Relaxed point defects in BaSrO2 (R-3m)

Each is one defect in a periodic cell, named by the atoms that it adds and removes. Nearby atoms may have rearranged, and its site needn't be the most stable one. Unless it was free, the lattice is the bulk crystal's, which may come from another functional.

One interstitial Se atom (Ba12O24SeSr12, charge -2), loosely relaxed in r2SCAN:
49
Lattice="-7.5508 2.1797 -6.2068 -1.8877 -7.629 -6.2068 -9.4385 1.0899 6.2068" pbc="T T T"
Sr -9.521 -3.383 -9.349
O -9.593 -5.538 -8.266
O -11.346 -2.131 -7.882
O -5.875 -5.5 -7.824
O -7.698 -2.336 -7.829
Ba -11.327 -4.314 -6.318
Ba -15.121 -4.412 -6.213
Ba -7.485 -4.315 -6.151
Ba -13.283 -1.131 -6.187
Ba -3.868 -4.398 -6.105
Ba -9.529 -1.162 -6.117
Ba -5.748 -1.152 -6.104
O -9.391 -5.426 -5.503
O -3.857 -6.563 -4.596
O -17.028 -3.289 -4.609
O -7.613 -0.059 -4.593
O -13.35 -3.289 -4.477
O -11.475 -0.091 -4.53
O -5.685 -3.286 -4.391
O -7.301 -6.726 -4.261
O -9.48 -2.967 -4.261
Sr -9.301 -5.372 -3.192
Sr -11.439 -2.254 -3.081
Sr -15.207 -2.238 -3.109
Sr -3.762 -2.168 -3.068
Sr -13.338 1.031 -3.088
Sr -9.543 1.03 -3.149
Sr -5.801 1.081 -3.145
Sr -5.654 -5.488 -3.027
Sr -7.58 -2.154 -3.038
Sr -13.536 -5.332 -2.931
O -13.452 -1.226 -1.663
O -5.636 -1.134 -1.678
O -7.561 -4.362 -1.608
O -9.547 -1.066 -1.606
O -11.361 2.069 -1.605
O -11.485 -4.291 -1.531
O -2.017 -1.17 -1.466
O -15.121 2.005 -1.531
Ba -11.578 -0.147 -0.206
Ba -7.509 -0.028 -0.103
Ba -9.496 -3.255 -0.004
Ba -3.884 -0.046 0.087
O -11.403 -2.331 1.662
O -7.635 -2.29 1.726
O -13.382 1.095 1.663
Se -9.759 0.902 1.852
Sr -9.505 -1.429 3.269
Ba -9.486 1.063 6.084

One interstitial Se atom (Ba12O24SeSr12), relaxed in r2SCAN:
49
Lattice="-7.5508 2.1797 -6.2068 -1.8877 -7.629 -6.2068 -9.4385 1.0899 6.2068" pbc="T T T"
Ba -9.416 -5.438 -12.355
Sr -9.415 -2.979 -9.476
Se -9.335 -5.39 -7.952
O -5.642 -5.458 -7.881
O -7.544 -2.161 -7.88
O -11.295 -2.132 -7.9
Ba -15.085 -4.322 -6.267
Ba -9.393 -1.121 -6.266
Ba -11.394 -4.183 -6.004
Ba -7.331 -4.235 -5.963
O -7.526 -6.503 -4.555
O -3.797 -6.491 -4.619
O -9.39 -3.274 -4.554
O -7.515 -0.05 -4.618
O -11.395 -0.043 -4.604
O -16.998 -3.274 -4.51
O -13.284 -3.268 -4.5
O -5.527 -3.195 -4.497
Sr -9.587 0.995 -3.328
Sr -5.394 0.958 -3.271
Sr -13.142 -5.462 -3.07
Sr -5.585 -5.463 -3.078
Sr -9.394 -5.427 -3.089
Sr -15.134 -2.202 -3.108
Sr -11.344 -2.183 -3.088
Sr -7.521 -2.113 -3.077
Sr -3.714 -2.146 -3.147
Sr -13.222 1.075 -3.087
O -9.479 -1.306 -1.762
O -11.538 2.249 -1.755
O -7.499 -4.331 -1.671
O -13.172 -1.068 -1.667
O -5.606 -1.089 -1.694
O -11.313 -4.368 -1.647
O -1.875 -1.088 -1.624
O -15.102 2.188 -1.647
O -8.904 1.402 -1.104
Ba -9.398 -3.274 -0.061
Ba -13.141 -3.205 -0.065
Ba -15.003 0.029 -0.067
Ba -11.105 0.123 -0.093
Ba -3.777 0.052 -0.059
Ba -5.641 -3.256 -0.038
Ba -7.437 -0.148 0.208
O -11.272 -2.061 1.578
O -13.078 1.075 1.576
O -7.58 -2.248 1.706
O -9.384 1.117 1.826
Sr -9.411 -1.024 3.134

One interstitial Se atom (Ba12O24SeSr12, charge +2), loosely relaxed in r2SCAN:
49
Lattice="-7.5508 2.1797 -6.2068 -1.8877 -7.629 -6.2068 -9.4385 1.0899 6.2068" pbc="T T T"
O -7.58 -4.904 -10.164
Sr -9.55 -3.156 -9.267
Se -7.586 -5.25 -8.35
O -9.599 -5.352 -7.979
O -5.556 -5.25 -7.942
O -11.365 -2.207 -7.908
O -7.611 -2.023 -7.915
Ba -15.116 -4.384 -6.191
Ba -11.358 -4.355 -6.159
Ba -3.795 -4.329 -6.183
Ba -13.229 -1.103 -6.203
Ba -9.535 -1.073 -6.219
Ba -7.549 -4.08 -5.704
O -3.833 -6.495 -4.572
O -7.79 -0.112 -4.621
O -11.385 0.102 -4.564
O -7.57 -6.433 -4.548
O -13.252 -3.263 -4.548
O -9.557 -3.256 -4.431
O -5.64 -3.024 -4.438
Sr -5.703 0.081 -3.587
Sr -15.004 -2.052 -3.153
Sr -9.516 1.107 -3.166
Sr -13.213 1.155 -3.159
Sr -13.217 -5.453 -3.133
Sr -3.669 -2.271 -3.086
Sr -11.39 -2.157 -3.09
Sr -9.532 -5.482 -3.025
Sr -5.674 -5.472 -3.029
Sr -7.704 -2.265 -2.952
O -13.242 -1.047 -1.743
O -7.63 -4.398 -1.614
O -11.365 -4.342 -1.572
O -9.441 -1.165 -1.583
O -5.711 -1.222 -1.603
O -1.904 -1.02 -1.596
O -15.134 2.216 -1.609
O -11.408 2.228 -1.623
Ba -15.127 -0.053 -0.296
Ba -3.866 0.073 -0.07
Ba -9.462 -3.227 -0.006
Ba -11.318 0.003 -0.044
Ba -0.082 -0.026 0.015
Ba -7.526 0.08 -0.016
O -7.588 -2.121 1.621
O -13.043 1.011 1.582
O -9.435 1.12 1.641
O -11.326 -2.219 1.654
Sr -9.473 -1.033 3.06

One interstitial Se atom (Ba12O24SeSr12, charge +4), loosely relaxed in r2SCAN:
49
Lattice="-7.5508 2.1797 -6.2068 -1.8877 -7.629 -6.2068 -9.4385 1.0899 6.2068" pbc="T T T"
Sr -9.86 -3.115 -9.488
Se -7.539 -4.524 -8.26
O -9.37 -5.283 -8.205
O -5.73 -5.225 -8.212
O -7.541 -2.705 -8.06
O -11.361 -2.2 -7.853
Ba -15.085 -4.417 -6.226
Ba -11.296 -4.386 -6.167
Ba -9.512 -1.128 -6.175
Ba -7.568 -4.322 -5.392
O -3.92 -6.542 -4.603
O -13.144 -3.302 -4.648
O -7.651 -0.133 -4.604
O -11.309 0.025 -4.605
O -7.591 -6.599 -4.445
O -9.537 -3.257 -4.412
O -5.607 -3.214 -4.417
O -16.991 -3.372 -3.803
Sr -14.72 -1.978 -3.36
Sr -5.744 0.555 -3.349
Sr -13.217 -5.468 -3.172
Sr -11.297 -2.184 -3.084
Sr -3.759 -2.192 -3.115
Sr -13.209 1.133 -3.102
Sr -9.522 1.064 -3.148
Sr -5.691 -5.514 -2.96
Sr -9.58 -5.516 -2.933
Sr -7.641 -2.174 -2.946
O -13.23 -1.083 -1.707
O -11.419 -4.395 -1.571
O -7.637 -4.408 -1.635
O -9.432 -1.11 -1.588
O -5.712 -1.09 -1.636
O -1.883 -1.091 -1.617
O -15.187 2.113 -1.581
O -11.354 2.204 -1.598
Ba -13.303 -3.245 -0.077
Ba -5.647 -3.248 -0.099
Ba -15.135 -0.106 -0.114
Ba -9.487 -3.222 -0.019
Ba -0.126 -0.072 -0.015
Ba -11.352 -0.005 -0.028
Ba -3.847 0.007 0.007
Ba -7.561 0.055 0.044
O -11.369 -2.185 1.614
O -7.59 -2.088 1.596
O -13.277 0.999 1.564
O -9.464 1.072 1.708
Sr -9.48 -1.029 3.027

One interstitial Se atom (Ba12O24SeSr12, charge -1, atomic moments summing to 0.7 μB), loosely relaxed in r2SCAN:
49
Lattice="-7.5508 2.1797 -6.2068 -1.8877 -7.629 -6.2068 -9.4385 1.0899 6.2068" pbc="T T T"
Ba -9.42 -5.446 -12.347
Sr -9.402 -2.983 -9.466
Se -9.236 -5.335 -7.962
O -5.57 -5.465 -7.869
O -11.29 -2.116 -7.911
O -7.514 -2.099 -7.869
Ba -15.071 -4.324 -6.268
Ba -9.399 -1.123 -6.241
Ba -11.391 -4.236 -6.048
Ba -7.329 -4.235 -5.977
O -7.536 -6.484 -4.566
O -3.788 -6.461 -4.632
O -16.956 -3.252 -4.617
O -9.38 -3.285 -4.566
O -7.488 -0.056 -4.63
O -11.38 -0.036 -4.601
O -13.29 -3.256 -4.503
O -5.503 -3.179 -4.51
Sr -5.396 0.976 -3.262
Sr -9.573 1.013 -3.225
Sr -13.136 -5.46 -3.069
Sr -5.588 -5.452 -3.091
Sr -9.404 -5.429 -3.086
Sr -15.139 -2.206 -3.111
Sr -11.34 -2.2 -3.115
Sr -7.514 -2.117 -3.088
Sr -3.707 -2.144 -3.133
Sr -13.234 1.083 -3.117
O -9.481 -1.375 -1.812
O -11.592 2.282 -1.813
O -7.478 -4.321 -1.683
O -13.178 -1.071 -1.697
O -5.586 -1.093 -1.706
O -11.31 -4.364 -1.636
O -1.888 -1.091 -1.609
O -15.092 2.193 -1.64
O -9.147 1.255 -0.949
Ba -9.389 -3.265 -0.064
Ba -13.143 -3.205 -0.068
Ba -15.009 0.029 -0.069
Ba -11.172 0.086 -0.076
Ba -5.643 -3.257 -0.028
Ba -3.785 0.047 -0.031
Ba -7.472 -0.124 0.157
O -11.255 -2.059 1.586
O -13.071 1.088 1.587
O -7.578 -2.256 1.705
O -9.387 1.114 1.911
Sr -9.409 -1.023 3.142

One interstitial Se atom (Ba12O24SeSr12, charge +1, atomic moments summing to 0.8 μB), loosely relaxed in r2SCAN:
49
Lattice="-7.5508 2.1797 -6.2068 -1.8877 -7.629 -6.2068 -9.4385 1.0899 6.2068" pbc="T T T"
Ba -9.409 -5.44 -12.358
Sr -9.42 -2.924 -9.477
Se -9.311 -5.377 -8.021
O -5.641 -5.469 -7.883
O -7.555 -2.162 -7.88
O -11.289 -2.125 -7.902
Ba -15.082 -4.33 -6.267
Ba -9.393 -1.108 -6.27
Ba -11.401 -4.156 -5.997
Ba -7.339 -4.246 -5.961
O -7.524 -6.504 -4.554
O -3.776 -6.522 -4.565
O -9.388 -3.265 -4.561
O -11.417 -0.058 -4.603
O -7.535 -0.018 -4.557
O -17.025 -3.286 -4.467
O -13.285 -3.268 -4.501
O -5.563 -3.21 -4.502
Sr -5.355 0.932 -3.273
Sr -9.649 0.972 -3.326
Sr -13.129 -5.463 -3.086
Sr -5.594 -5.465 -3.077
Sr -9.398 -5.422 -3.091
Sr -15.137 -2.202 -3.101
Sr -11.355 -2.19 -3.083
Sr -7.532 -2.12 -3.067
Sr -3.705 -2.147 -3.146
Sr -13.23 1.063 -3.079
O -11.503 2.238 -1.753
O -7.507 -4.341 -1.674
O -9.479 -1.271 -1.749
O -13.184 -1.078 -1.651
O -5.59 -1.088 -1.702
O -11.317 -4.367 -1.641
O -1.873 -1.079 -1.638
O -15.099 2.192 -1.647
O -8.826 1.437 -1.104
Ba -9.395 -3.274 -0.066
Ba -13.147 -3.212 -0.08
Ba -15.014 0.031 -0.088
Ba -3.77 0.048 -0.058
Ba -11.114 0.125 -0.069
Ba -5.651 -3.262 -0.041
Ba -7.404 -0.173 0.205
O -11.284 -2.05 1.558
O -13.08 1.057 1.562
O -7.584 -2.246 1.708
O -9.365 1.123 1.782
Sr -9.41 -1.017 3.129

One interstitial Se atom (Ba12O24SeSr12, charge +3, atomic moments summing to 0.8 μB), loosely relaxed in r2SCAN:
49
Lattice="-7.5508 2.1797 -6.2068 -1.8877 -7.629 -6.2068 -9.4385 1.0899 6.2068" pbc="T T T"
O -7.561 -4.81 -10.055
Sr -9.632 -3.131 -9.34
Se -7.558 -5.089 -8.299
O -9.49 -5.369 -8.093
O -5.639 -5.288 -8.074
O -7.586 -2.231 -7.953
O -11.365 -2.213 -7.89
Ba -15.102 -4.398 -6.205
Ba -11.335 -4.369 -6.161
Ba -3.821 -4.325 -6.206
Ba -9.53 -1.099 -6.213
Ba -7.547 -4.109 -5.578
O -3.851 -6.485 -4.571
O -13.219 -3.27 -4.589
O -7.767 -0.118 -4.627
O -11.374 0.079 -4.573
O -7.571 -6.462 -4.528
O -9.559 -3.263 -4.418
O -5.638 -3.018 -4.409
Sr -5.718 0.186 -3.536
Sr -13.201 -5.464 -3.159
Sr -14.946 -2.007 -3.225
Sr -9.523 1.079 -3.168
Sr -3.684 -2.25 -3.093
Sr -11.373 -2.168 -3.1
Sr -13.211 1.161 -3.138
Sr -9.549 -5.486 -2.998
Sr -5.675 -5.479 -3.007
Sr -7.697 -2.229 -2.928
O -13.248 -1.068 -1.739
O -7.638 -4.395 -1.618
O -11.394 -4.347 -1.563
O -5.707 -1.155 -1.593
O -9.447 -1.131 -1.589
O -1.879 -1.053 -1.609
O -15.154 2.191 -1.599
O -11.386 2.231 -1.615
Ba -15.133 -0.065 -0.265
Ba -5.663 -3.272 -0.033
Ba -9.479 -3.212 -0.024
Ba -11.335 0.004 -0.045
Ba -3.841 0.042 -0.025
Ba -0.102 -0.029 0.007
Ba -7.537 0.073 0.019
O -11.348 -2.21 1.633
O -7.585 -2.111 1.612
O -13.095 1.009 1.581
O -9.448 1.093 1.665
Sr -9.465 -1.049 3.054
